Relaxed structures: C2/m Ni3Sn4(20-1) on Pbcn MgTe2O5(010)

3 cells of Ni3Sn4(20-1) on 2 of MgTe2O5(010), with [1-32] along [101]; the film is strained by +4.9% and −2.0% in the plane and −0.7% along its normal. The learned potential PET-MAD placed the film on the substrate, for up to three pairs of terminations. DFT then relaxed up to 6 Å on each side of the interface, with the rest of the substrate held and the rest of the film rigid, and the same atoms of each slab alone.

The interface (16 Mg, 27 Ni, 80 O, 36 Sn and 32 Te atoms), relaxed in r2SCAN+rVV10:
191
Lattice="5.9394 7.2171 0 -5.9394 7.2171 0 0 0 48" pbc="T T F"
O 0.073 1.145 7.264
O 1.482 3.613 7.315
O -3.048 6.09 7.269
O 2.891 6.09 7.269
O 0.073 8.362 7.264
O 1.482 10.83 7.315
Mg -1.486 7.225 7.62
Mg 4.454 7.225 7.62
Te 0.037 2.694 8.282
Te -3.013 4.533 8.275
Te 2.926 4.533 8.275
Te 0.037 9.911 8.282
O -0.942 5.818 8.884
O -2.03 8.628 8.889
O 3.909 8.628 8.889
O -0.942 13.035 8.884
O 1.053 2.221 9.815
O -4.027 4.995 9.815
O 1.913 4.995 9.815
O 1.053 9.438 9.815
Te 0.027 6.255 10.427
Te -2.995 8.178 10.43
Te 2.944 8.178 10.43
Te 0.027 13.472 10.427
Mg 1.484 3.606 11.422
O -0.268 4.669 11.364
O -1.482 7.222 11.357
O 4.457 7.222 11.357
O -2.704 9.763 11.368
O 3.236 9.763 11.368
Mg 1.484 10.823 11.422
O -0.268 11.886 11.364
Mg -1.485 3.609 12.655
O -4.455 7.217 12.708
O 1.485 7.217 12.708
Mg -1.485 10.826 12.655
O 0.295 2.534 12.755
O -3.265 4.683 12.755
O 2.674 4.683 12.755
O 0.295 9.751 12.755
Te 0.034 0.96 13.697
Te -3.004 6.257 13.697
Te 2.935 6.257 13.697
Te 0.034 8.177 13.697
O -1.09 4.985 14.223
O -1.88 9.449 14.223
O 4.059 9.449 14.223
O -1.09 12.202 14.223
O 1.09 1.376 15.185
O -4.059 5.841 15.185
O 1.88 5.841 15.185
O 1.09 8.593 15.185
Te -0.035 4.569 15.71
Te -2.935 9.865 15.71
Te 3.004 9.865 15.71
Te -0.035 11.786 15.71
O -1.485 3.609 16.699
O -0.295 6.142 16.652
O -2.674 8.292 16.652
O 3.265 8.292 16.652
O -1.485 10.826 16.699
O -0.295 13.359 16.652
Mg -4.455 7.217 16.752
Mg 1.485 7.217 16.752
Mg -1.485 7.217 17.948
Mg 4.454 7.217 17.948
O 0.295 1.075 18.048
O 1.485 3.609 18.001
O -3.265 6.142 18.048
O 2.674 6.142 18.048
O 0.295 8.292 18.048
O 1.485 10.826 18.001
Te 0.034 2.648 18.991
Te -3.004 4.569 18.991
Te 2.935 4.569 18.991
Te 0.034 9.865 18.991
O -1.09 5.841 19.516
O -1.88 8.593 19.516
O 4.059 8.593 19.516
O -1.09 13.058 19.516
O 1.09 2.232 20.478
O -4.059 4.985 20.478
O 1.88 4.985 20.478
O 1.09 9.449 20.478
Te -0.035 6.257 21.003
Te -2.935 8.177 21.003
Te 3.004 8.177 21.003
Te -0.035 13.474 21.003
O -0.295 4.683 21.946
O -2.674 9.751 21.946
O 3.265 9.751 21.946
O -0.295 11.9 21.946
Mg 1.485 3.609 22.045
O -1.485 7.217 21.993
O 4.454 7.217 21.993
Mg 1.485 10.826 22.045
Mg -1.509 10.896 23.245
Mg -1.486 3.438 23.282
O 1.522 7.336 23.331
O 0.268 9.815 23.328
O 0.35 2.475 23.414
O -3.228 4.607 23.381
O 2.651 4.738 23.39
O -4.321 7.17 23.407
Te -2.738 6.163 24.256
Te 2.914 6.35 24.299
Te -0.042 8.262 24.278
Te 0.23 0.903 24.407
O -0.967 4.783 24.746
O 3.874 9.268 24.827
O -1.863 9.528 24.845
O -0.946 12.264 24.761
O 1.796 5.982 25.778
O -3.572 5.814 25.882
O -4.604 8.602 25.858
O 0.829 8.741 25.854
Te 0.221 11.745 26.114
Te 0.124 4.416 26.246
Te 3.076 9.839 26.43
Te -2.699 9.964 26.486
O -1.161 3.224 27.144
O -0.476 5.995 27.106
O 0.126 13.334 27.133
Mg -4.018 7.226 27.247
Mg 1.127 7.321 27.212
O -1.153 10.905 27.251
O 3.009 8.206 27.355
O -2.327 8.366 27.39
Sn -1.426 5.629 29.145
Sn 2.527 5.535 29.257
Sn 0.416 12.848 29.287
Ni 2.581 8.217 29.356
Ni -1.517 8.273 29.378
Ni 0.451 1.096 29.648
Ni 2.458 11.319 29.698
Ni 0.52 4.025 29.776
Ni -1.466 11.19 29.765
Sn 0.558 9.599 30.049
Ni -3.483 6.782 30.172
Ni 0.536 6.84 30.215
Sn -1.514 2.506 30.25
Sn -3.477 9.626 30.269
Ni 4.446 6.784 30.367
Sn -1.485 7.46 31.828
Sn -5.442 7.382 31.938
Sn 2.481 7.462 31.857
Sn -3.439 5.001 32.081
Sn 0.511 5.051 32.093
Sn -1.493 12.187 32.12
Sn 0.521 9.935 33.214
Sn -1.472 2.733 33.263
Sn -3.463 9.944 33.292
Ni -1.474 5.591 33.772
Ni 2.479 5.586 33.806
Ni 0.517 12.771 33.799
Ni 0.508 1.215 34.127
Ni -1.472 8.432 34.127
Ni 2.488 8.432 34.127
Ni 0.508 4.049 34.522
Ni -1.471 11.267 34.522
Ni 2.488 11.267 34.522
Sn -3.451 6.918 34.869
Sn 0.508 6.918 34.869
Sn 4.468 6.918 34.869
Sn -1.473 4.617 36.178
Sn 2.487 4.617 36.178
Sn 0.507 11.834 36.178
Sn 0.507 2.218 36.401
Sn -1.473 9.435 36.401
Sn 2.487 9.435 36.401
Sn -3.451 7.129 37.897
Sn 0.508 7.129 37.897
Sn 4.468 7.129 37.897
Ni -1.472 2.757 38.006
Ni -3.452 9.974 38.006
Ni 0.508 9.974 38.006
Ni -1.471 5.551 38.525
Ni 2.488 5.551 38.525
Ni 0.509 12.768 38.525
Ni 0.508 1.286 38.816
Ni -1.471 8.503 38.816
Ni 2.488 8.503 38.816
Sn 0.504 4.018 39.217
Sn -1.476 11.235 39.217
Sn 2.484 11.235 39.217
Sn -1.475 1.913 40.61
Sn -3.454 9.13 40.61
Sn 0.505 9.13 40.61
Sn -5.436 6.706 40.778
Sn -1.476 6.706 40.778
Sn 2.483 6.706 40.778

The strained slab of C2/m Ni3Sn4(20-1) alone (27 Ni and 36 Sn atoms), relaxed in r2SCAN+rVV10:
63
Lattice="5.9394 7.2171 0 -5.9394 7.2171 0 0 0 25.6" pbc="T T F"
Sn -1.464 5.638 6.971
Sn 2.496 5.638 6.971
Sn 0.516 12.855 6.971
Ni 0.516 1.032 7.442
Ni -1.464 8.249 7.442
Ni 2.496 8.249 7.442
Ni 0.516 4.084 7.619
Ni -1.464 11.301 7.619
Ni 2.496 11.301 7.619
Sn -1.464 2.463 7.95
Sn -3.443 9.68 7.95
Sn 0.516 9.68 7.95
Ni -3.443 6.766 8.115
Ni 0.516 6.766 8.115
Ni 4.476 6.766 8.115
Sn -5.423 7.376 9.758
Sn -1.464 7.376 9.758
Sn 2.496 7.376 9.758
Sn -3.443 4.969 9.96
Sn 0.516 4.969 9.96
Sn -1.463 12.186 9.96
Sn -1.464 2.684 11.095
Sn -3.443 9.901 11.095
Sn 0.516 9.901 11.095
Ni -1.463 5.541 11.66
Ni 2.496 5.541 11.66
Ni 0.516 12.758 11.66
Ni 0.516 1.18 11.992
Ni -1.464 8.397 11.992
Ni 2.496 8.397 11.992
Ni 0.516 4.015 12.387
Ni -1.463 11.232 12.387
Ni 2.496 11.232 12.387
Sn -3.443 6.883 12.734
Sn 0.516 6.883 12.734
Sn 4.476 6.883 12.734
Sn -1.465 4.582 14.044
Sn 2.495 4.582 14.044
Sn 0.515 11.799 14.044
Sn 0.515 2.183 14.266
Sn -1.465 9.4 14.266
Sn 2.495 9.4 14.266
Sn -3.443 7.094 15.762
Sn 0.516 7.094 15.762
Sn 4.476 7.094 15.762
Ni -1.464 2.722 15.872
Ni -3.444 9.939 15.872
Ni 0.516 9.939 15.872
Ni -1.463 5.516 16.39
Ni 2.497 5.516 16.39
Ni 0.517 12.733 16.39
Ni 0.517 1.251 16.681
Ni -1.463 8.468 16.681
Ni 2.496 8.468 16.681
Sn 0.512 3.983 17.082
Sn -1.468 11.2 17.082
Sn 2.492 11.2 17.082
Sn -1.467 1.878 18.475
Sn -3.446 9.095 18.475
Sn 0.513 9.095 18.475
Sn -5.428 6.671 18.643
Sn -1.468 6.671 18.643
Sn 2.491 6.671 18.643

The interface (16 Mg, 27 Ni, 80 O, 36 Sn and 32 Te atoms), relaxed in r2SCAN+rVV10:
191
Lattice="5.9394 7.2171 0 -5.9394 7.2171 0 0 0 48" pbc="T T F"
O 0.073 1.145 6.997
O 1.482 3.613 7.048
O -3.048 6.09 7.001
O 2.891 6.09 7.001
O 0.073 8.362 6.997
O 1.482 10.83 7.048
Mg -1.486 7.225 7.352
Mg 4.454 7.225 7.352
Te 0.037 2.694 8.014
Te -3.013 4.533 8.007
Te 2.926 4.533 8.007
Te 0.037 9.911 8.014
O -0.942 5.818 8.617
O -2.03 8.628 8.621
O 3.909 8.628 8.621
O -0.942 13.035 8.617
O 1.053 2.221 9.547
O -4.027 4.995 9.547
O 1.913 4.995 9.547
O 1.053 9.438 9.547
Te 0.027 6.255 10.16
Te -2.995 8.178 10.163
Te 2.944 8.178 10.163
Te 0.027 13.472 10.16
O -0.268 4.669 11.096
O -1.482 7.222 11.089
O 4.457 7.222 11.089
O -2.704 9.763 11.1
O 3.236 9.763 11.1
O -0.268 11.886 11.096
Mg 1.484 3.606 11.154
Mg 1.484 10.823 11.154
Mg -1.485 3.609 12.387
O -4.455 7.217 12.44
O 1.485 7.217 12.44
Mg -1.485 10.826 12.387
O 0.295 2.534 12.487
O -3.265 4.683 12.487
O 2.674 4.683 12.487
O 0.295 9.751 12.487
Te 0.034 0.96 13.43
Te -3.004 6.257 13.43
Te 2.935 6.257 13.43
Te 0.034 8.177 13.43
O -1.09 4.985 13.955
O -1.88 9.449 13.955
O 4.059 9.449 13.955
O -1.09 12.202 13.955
O 1.09 1.376 14.917
O -4.059 5.841 14.917
O 1.88 5.841 14.917
O 1.09 8.593 14.917
Te -0.035 4.569 15.442
Te -2.935 9.865 15.442
Te 3.004 9.865 15.442
Te -0.035 11.786 15.442
O -1.485 3.609 16.432
O -0.295 6.142 16.385
O -2.674 8.292 16.385
O 3.265 8.292 16.385
O -1.485 10.826 16.432
O -0.295 13.359 16.385
Mg -4.455 7.217 16.485
Mg 1.485 7.217 16.485
O 1.485 3.609 17.734
Mg -1.485 7.217 17.681
Mg 4.454 7.217 17.681
O 1.485 10.826 17.734
O 0.295 1.075 17.78
O -3.265 6.142 17.78
O 2.674 6.142 17.78
O 0.295 8.292 17.78
Te 0.034 2.648 18.723
Te -3.004 4.569 18.723
Te 2.935 4.569 18.723
Te 0.034 9.865 18.723
O -1.09 5.841 19.248
O -1.88 8.593 19.248
O 4.059 8.593 19.248
O -1.09 13.058 19.248
O 1.09 2.232 20.21
O -4.059 4.985 20.21
O 1.88 4.985 20.21
O 1.09 9.449 20.21
Te -0.035 6.257 20.735
Te -2.935 8.177 20.735
Te 3.004 8.177 20.735
Te -0.035 13.474 20.735
O -0.295 4.683 21.678
O -1.485 7.217 21.725
O 4.454 7.217 21.725
O -2.674 9.751 21.678
O 3.265 9.751 21.678
O -0.295 11.9 21.678
Mg 1.485 3.609 21.778
Mg 1.485 10.826 21.778
O 0.263 2.558 23.037
Mg -1.494 3.656 22.991
Mg -1.482 10.741 22.996
O 2.699 4.633 23.093
O -3.287 4.702 23.131
O -4.499 7.241 23.086
O 1.527 7.17 23.079
O 0.275 9.705 23.065
Te -0.014 1.029 24.035
Te 3.099 6.211 23.983
Te -2.985 6.318 24.016
Te 0.121 8.137 24.051
O -0.998 5.077 24.495
O -1.058 12.067 24.53
O -1.863 2.357 24.612
O -1.993 9.366 24.723
O 1.025 1.531 25.517
O 1.213 8.651 25.479
O 2.213 5.831 25.572
O -3.911 5.955 25.6
Te -0.044 4.701 26.064
Te -3.006 10.044 26.126
Te 3.035 10.045 26.111
Te -0.11 11.87 26.153
O -0.449 13.591 26.713
O -0.098 6.389 26.822
Mg -4.632 7.341 26.894
Mg 1.737 7.279 26.871
O -1.525 3.9 27.032
O 3.316 8.53 27.135
O -1.528 10.9 27.104
O -3.062 8.577 27.37
Sn -0.622 1.357 29.323
Sn -2.218 8.59 29.426
Sn 0.813 8.585 29.437
Sn -0.931 5.868 29.557
Sn -4.811 5.967 29.595
Sn 2.905 6.101 29.558
Sn 1.031 3.997 30.943
Sn -2.944 3.969 31.028
Sn -0.944 11.24 31.031
Ni 4.962 6.734 31.173
Ni -2.915 6.783 31.3
Ni 0.973 6.756 31.351
Ni -0.957 2.441 31.597
Ni -2.942 9.674 31.601
Ni 0.999 9.685 31.694
Ni 2.994 5.283 32.136
Ni -0.964 5.238 32.215
Sn 2.996 8.076 32.242
Ni 1.024 12.535 32.167
Sn -4.932 8.079 32.286
Sn -0.954 8.084 32.411
Sn -2.935 5.828 33.776
Sn 1.024 5.814 33.778
Sn -0.977 13.067 33.757
Sn -0.951 3.401 34.005
Sn -2.938 10.655 33.984
Sn 1.016 10.68 34.022
Sn -4.917 8.338 35.315
Sn -0.958 8.338 35.315
Sn 3.002 8.338 35.315
Ni -2.938 3.989 35.661
Ni 1.022 3.989 35.661
Ni -0.958 11.206 35.661
Ni -2.938 6.822 36.057
Ni 1.022 6.822 36.057
Ni 4.981 6.822 36.057
Ni -0.958 2.44 36.452
Ni -2.938 9.657 36.452
Ni 1.022 9.657 36.452
Sn -0.958 5.313 36.89
Sn 3.001 5.313 36.89
Sn 1.022 12.53 36.89
Sn 1.021 3.03 38.112
Sn -0.959 10.247 38.112
Sn 3.001 10.247 38.112
Sn -2.939 7.826 38.292
Sn 1.021 7.826 38.292
Sn 4.98 7.826 38.292
Ni -4.92 8.386 39.942
Ni -0.96 8.386 39.942
Ni 2.999 8.386 39.942
Sn -0.96 5.48 39.983
Sn 3 5.48 39.983
Sn 1.02 12.697 39.983
Ni -2.94 3.881 40.467
Ni 1.019 3.881 40.467
Ni -0.961 11.098 40.467
Ni -2.939 6.891 40.568
Ni 1.02 6.891 40.568
Ni 4.98 6.891 40.568
Sn -0.96 2.295 41.099
Sn -2.94 9.513 41.099
Sn 1.02 9.513 41.099

The strained slab of C2/m Ni3Sn4(20-1) alone (27 Ni and 36 Sn atoms), relaxed in r2SCAN+rVV10:
63
Lattice="5.9394 7.2171 0 -5.9394 7.2171 0 0 0 25.6" pbc="T T F"
Sn -0.928 1.336 6.936
Sn -2.908 8.552 6.936
Sn 1.049 8.553 6.936
Sn -4.889 6.064 7.034
Sn -0.929 6.063 7.034
Sn 3.03 6.065 7.035
Sn -2.909 4.016 8.499
Sn 1.051 4.017 8.498
Sn -0.929 11.234 8.498
Ni -2.909 6.713 8.844
Ni 1.051 6.715 8.845
Ni 5.01 6.715 8.845
Ni -0.929 2.501 9.197
Ni -2.909 9.719 9.196
Ni 1.051 9.718 9.197
Ni -0.929 5.269 9.712
Ni 3.031 5.269 9.711
Ni 1.051 12.486 9.711
Sn -4.888 8.089 9.757
Sn -0.93 8.089 9.757
Sn 3.031 8.09 9.758
Sn -2.909 5.845 11.314
Sn 1.051 5.845 11.314
Sn -0.929 13.062 11.314
Sn -0.929 3.447 11.556
Sn -2.909 10.664 11.556
Sn 1.051 10.664 11.556
Sn -4.888 8.355 12.857
Sn -0.928 8.355 12.857
Sn 3.031 8.355 12.857
Ni -2.908 4.006 13.203
Ni 1.051 4.006 13.203
Ni -0.929 11.223 13.203
Ni -2.908 6.839 13.599
Ni 1.051 6.839 13.599
Ni 5.011 6.839 13.599
Ni -0.928 2.457 13.994
Ni -2.908 9.674 13.994
Ni 1.052 9.674 13.994
Sn -0.929 5.33 14.433
Sn 3.031 5.33 14.433
Sn 1.051 12.547 14.433
Sn 1.051 3.047 15.654
Sn -0.929 10.264 15.654
Sn 3.03 10.264 15.654
Sn -2.91 7.843 15.835
Sn 1.05 7.843 15.835
Sn 5.01 7.843 15.835
Sn -0.93 5.497 17.525
Sn 3.029 5.497 17.525
Ni -4.89 8.403 17.485
Ni -0.931 8.403 17.485
Ni 3.029 8.403 17.485
Sn 1.049 12.714 17.525
Ni -2.911 3.898 18.009
Ni 1.049 3.898 18.009
Ni -0.931 11.115 18.009
Ni -2.91 6.908 18.11
Ni 1.05 6.908 18.11
Ni 5.01 6.908 18.11
Sn -0.93 2.312 18.642
Sn -2.91 9.53 18.642
Sn 1.049 9.53 18.642

The interface (16 Mg, 27 Ni, 80 O, 36 Sn and 32 Te atoms), relaxed in r2SCAN+rVV10:
191
Lattice="5.9394 7.2171 0 -5.9394 7.2171 0 0 0 48" pbc="T T F"
O 0.073 1.145 6.723
O -3.048 6.09 6.727
O 2.891 6.09 6.727
O 0.073 8.362 6.723
O 1.482 3.613 6.773
O 1.482 10.83 6.773
Mg -1.486 7.225 7.078
Mg 4.454 7.225 7.078
Te 0.037 2.694 7.74
Te -3.013 4.533 7.733
Te 2.926 4.533 7.733
Te 0.037 9.911 7.74
O -0.942 5.818 8.342
O -2.03 8.628 8.347
O 3.909 8.628 8.347
O -0.942 13.035 8.342
O 1.053 2.221 9.273
O -4.027 4.995 9.273
O 1.913 4.995 9.273
O 1.053 9.438 9.273
Te 0.027 6.255 9.886
Te -2.995 8.178 9.888
Te 2.944 8.178 9.888
Te 0.027 13.472 9.886
O -0.268 4.669 10.822
O -1.482 7.222 10.815
O 4.457 7.222 10.815
O -2.704 9.763 10.826
O 3.236 9.763 10.826
O -0.268 11.886 10.822
Mg 1.484 3.606 10.88
Mg 1.484 10.823 10.88
Mg -1.485 3.609 12.113
Mg -1.485 10.826 12.113
O 0.295 2.534 12.213
O -3.265 4.683 12.213
O 2.674 4.683 12.213
O -4.455 7.217 12.166
O 1.485 7.217 12.166
O 0.295 9.751 12.213
Te 0.034 0.96 13.156
Te -3.004 6.257 13.156
Te 2.935 6.257 13.156
Te 0.034 8.177 13.156
O -1.09 4.985 13.681
O -1.88 9.449 13.681
O 4.059 9.449 13.681
O -1.09 12.202 13.681
O 1.09 1.376 14.643
O -4.059 5.841 14.643
O 1.88 5.841 14.643
O 1.09 8.593 14.643
Te -0.035 4.569 15.168
Te -2.935 9.865 15.168
Te 3.004 9.865 15.168
Te -0.035 11.786 15.168
O -0.295 6.142 16.111
O -2.674 8.292 16.111
O 3.265 8.292 16.111
O -0.295 13.359 16.111
O -1.485 3.609 16.157
Mg -4.455 7.217 16.21
Mg 1.485 7.217 16.21
O -1.485 10.826 16.157
Mg -1.485 7.217 17.406
Mg 4.454 7.217 17.406
O 0.295 1.075 17.506
O 1.485 3.609 17.459
O -3.265 6.142 17.506
O 2.674 6.142 17.506
O 0.295 8.292 17.506
O 1.485 10.826 17.459
Te 0.034 2.648 18.449
Te -3.004 4.569 18.449
Te 2.935 4.569 18.449
Te 0.034 9.865 18.449
O -1.09 5.841 18.974
O -1.88 8.593 18.974
O 4.059 8.593 18.974
O -1.09 13.058 18.974
O 1.09 2.232 19.936
O -4.059 4.985 19.936
O 1.88 4.985 19.936
O 1.09 9.449 19.936
Te -0.035 6.257 20.461
Te -2.935 8.177 20.461
Te 3.004 8.177 20.461
Te -0.035 13.474 20.461
O -0.295 4.683 21.404
O -2.674 9.751 21.404
O 3.265 9.751 21.404
O -0.295 11.9 21.404
Mg 1.485 3.609 21.504
O -1.485 7.217 21.451
O 4.454 7.217 21.451
Mg 1.485 10.826 21.504
Mg -1.481 3.601 22.717
Mg -1.495 10.749 22.731
O 0.283 2.533 22.792
O 2.678 4.683 22.768
O 1.629 7.299 22.769
O 0.314 9.765 22.824
O -3.227 4.681 22.862
O -4.439 7.207 22.865
Te 3.104 6.217 23.713
Te -2.874 6.309 23.706
Te 0.028 0.997 23.805
Te 0.156 8.172 23.765
O -0.875 5.03 24.235
O -1.899 9.295 24.321
O -1.24 12.058 24.333
O -1.826 2.29 24.419
O 1.972 5.889 25.201
O 1.059 1.525 25.267
O 1.131 8.656 25.302
O -3.653 5.93 25.352
Te 0.208 4.523 25.647
Te 0.106 11.825 25.739
Te -2.754 9.92 25.876
Te 3.097 9.997 25.941
O -0.207 13.551 26.373
Mg -4.397 7.314 26.572
Mg 1.646 7.242 26.669
O -1.158 10.662 26.741
O -1.252 3.693 26.8
O -0.017 6.022 26.814
O -2.794 8.419 26.954
O 3.198 8.462 26.97
Sn -0.864 5.11 28.699
Sn 3.23 5.21 28.655
Sn 1.223 11.838 28.681
Sn 1.197 2.432 29.808
Sn 3.149 9.549 29.895
Sn -0.778 9.597 29.856
Ni 1.147 5.125 30.25
Ni -2.775 5.141 30.255
Ni -0.774 12.3 30.282
Ni -2.764 8.024 30.542
Ni 1.174 7.981 30.508
Ni 5.164 8.046 30.532
Ni -0.805 3.56 31.025
Ni -2.769 10.812 30.958
Ni 1.203 10.824 31.091
Sn -4.76 6.518 31.199
Sn 3.176 6.516 31.3
Sn -0.797 6.547 31.352
Sn 1.193 4.159 32.641
Sn -2.763 4.169 32.664
Sn -0.787 11.383 32.675
Sn -0.782 1.766 32.889
Sn -2.773 9.011 32.874
Sn 1.192 8.975 32.872
Sn -4.748 6.675 34.216
Sn -0.789 6.675 34.216
Sn 3.171 6.675 34.216
Ni 1.191 2.326 34.562
Ni -0.789 9.543 34.562
Ni 3.17 9.543 34.562
Ni -2.769 5.16 34.958
Ni 1.191 5.16 34.958
Ni -0.789 12.377 34.958
Ni -2.769 7.994 35.353
Ni 1.191 7.994 35.353
Ni 5.151 7.994 35.353
Sn -0.789 3.645 35.7
Sn -2.769 10.862 35.7
Sn 1.191 10.862 35.7
Sn -4.749 8.548 37.009
Sn -0.79 8.548 37.009
Sn 3.17 8.548 37.009
Sn -2.769 6.145 37.229
Sn 1.19 6.145 37.229
Sn -0.789 13.362 37.229
Sn -0.789 3.788 38.713
Sn -2.769 11.005 38.713
Sn 1.191 11.005 38.713
Ni -4.749 6.722 38.831
Ni -0.789 6.722 38.831
Ni 3.171 6.722 38.831
Ni 1.191 2.263 39.352
Ni -0.789 9.48 39.352
Ni 3.171 9.48 39.352
Ni -2.769 5.191 39.606
Ni 1.191 5.191 39.606
Ni -0.789 12.408 39.606
Sn -2.769 7.916 40.047
Sn 1.19 7.916 40.047
Sn 5.15 7.916 40.047
Sn -0.788 5.558 41.27
Sn 3.171 5.558 41.27
Sn 1.191 12.775 41.27

The strained slab of C2/m Ni3Sn4(20-1) alone (27 Ni and 36 Sn atoms), relaxed in r2SCAN+rVV10:
63
Lattice="5.9394 7.2171 0 -5.9394 7.2171 0 0 0 25.92" pbc="T T F"
Sn -0.725 4.937 6.606
Sn 3.234 4.936 6.606
Sn 1.255 12.16 6.607
Sn 1.255 2.399 7.887
Sn -0.725 9.616 7.888
Sn 3.235 9.616 7.888
Ni -2.705 5.078 8.277
Ni 1.255 5.077 8.277
Ni -0.725 12.295 8.277
Ni -2.705 8.026 8.54
Ni 1.255 8.026 8.541
Ni 5.215 8.026 8.541
Ni -0.725 3.583 9.049
Ni -2.705 10.8 9.049
Ni 1.255 10.799 9.048
Sn -4.685 6.494 9.229
Sn -0.725 6.494 9.227
Sn 3.235 6.494 9.226
Sn -2.704 4.157 10.677
Sn 1.255 4.158 10.678
Sn -0.725 11.375 10.678
Sn -0.724 1.764 10.889
Sn -2.704 8.981 10.889
Sn 1.255 8.981 10.889
Sn -4.684 6.663 12.221
Sn -0.724 6.663 12.221
Sn 3.236 6.663 12.221
Ni 1.255 2.315 12.566
Ni -0.724 9.532 12.566
Ni 3.235 9.532 12.566
Ni -2.704 5.148 12.963
Ni 1.255 5.148 12.963
Ni -0.724 12.365 12.963
Ni -2.704 7.983 13.357
Ni 1.256 7.983 13.357
Ni 5.215 7.983 13.357
Sn -0.724 3.634 13.704
Sn -2.704 10.851 13.704
Sn 1.256 10.851 13.704
Sn -4.685 8.537 15.013
Sn -0.725 8.537 15.013
Sn 3.234 8.537 15.013
Sn -2.705 6.133 15.233
Sn 1.255 6.133 15.233
Sn -0.725 13.351 15.233
Sn -0.724 3.776 16.717
Sn -2.704 10.993 16.717
Sn 1.256 10.993 16.717
Ni -4.684 6.71 16.835
Ni -0.724 6.71 16.835
Ni 3.235 6.71 16.835
Ni 1.256 2.251 17.356
Ni -0.724 9.468 17.356
Ni 3.235 9.468 17.356
Ni -2.704 5.18 17.611
Ni 1.255 5.18 17.611
Ni -0.725 12.397 17.611
Sn -2.705 7.905 18.052
Sn 1.255 7.905 18.052
Sn 5.215 7.905 18.052
Sn -0.724 5.546 19.275
Sn 3.236 5.546 19.275
Sn 1.256 12.763 19.275
